Relaxed crystal structures

USi2 (P6/mmm), relaxed in r2SCAN:
{"group": "P6/mmm", "cell": {"a": 4.017, "c": 3.986}, "sites": [["U", "1a", 0, 0, 0], ["Si", "2d", "1/3", "2/3", 0.5]]}

USi2 (I41/amd), relaxed in r2SCAN:
{"group": "I4_1/amd", "origin": 1, "cell": {"a": 3.949, "c": 14.396}, "sites": [["U", "4a", 0, 0, 0], ["Si", "8e", 0, 0, 0.4179]]}

USi2 (P6/mmm), relaxed in PBEsol:
{"group": "P6/mmm", "cell": {"a": 3.997, "c": 3.77}, "sites": [["U", "1a", 0, 0, 0], ["Si", "2d", "1/3", "2/3", 0.5]]}

U3Si5 (P-62m), no spin, relaxed in r2SCAN:
{"group": "P-62m", "cell": {"a": 6.268, "c": 4.21}, "sites": [["U", "3f", 0.6457, 0, 0], ["Si", "3g", 0.2449, 0, 0.5], ["Si", "2d", "1/3", "2/3", 0.5]]}

USi2 (P6/mmm), no spin, relaxed in r2SCAN:
{"group": "P6/mmm", "cell": {"a": 3.998, "c": 3.783}, "sites": [["U", "1a", 0, 0, 0], ["Si", "2d", "1/3", "2/3", 0.5]]}

NpSi2 (I41/amd), relaxed in r2SCAN:
{"group": "I4_1/amd", "origin": 2, "cell": {"a": 4.01, "c": 14.166}, "sites": [["Np", "4a", 0, 0.75, 0.125], ["Si", "8e", 0, 0.25, 0.2919]]}

Np3Si5 (P-62m), relaxed in r2SCAN:
{"group": "P-62m", "cell": {"a": 6.589, "c": 4.254}, "sites": [["Np", "3f", 0.6509, 0, 0], ["Si", "3g", 0.2771, 0, 0.5], ["Si", "2d", "1/3", "2/3", 0.5]]}

NbSi2 (P6422), relaxed in r2SCAN:
{"group": "P6_422", "cell": {"a": 4.796, "c": 6.579}, "sites": [["Nb", "3c", 0.5, 0, 0], ["Si", "6i", 0.1584, 0.3168, 0]]}

PuSi (Pnma), relaxed in r2SCAN:
{"group": "Pnma", "cell": {"a": 8.057, "b": 3.839, "c": 5.796}, "sites": [["Pu", "4c", 0.1775, 0.25, 0.1059], ["Si", "4c", 0.0316, 0.25, 0.6186]]}
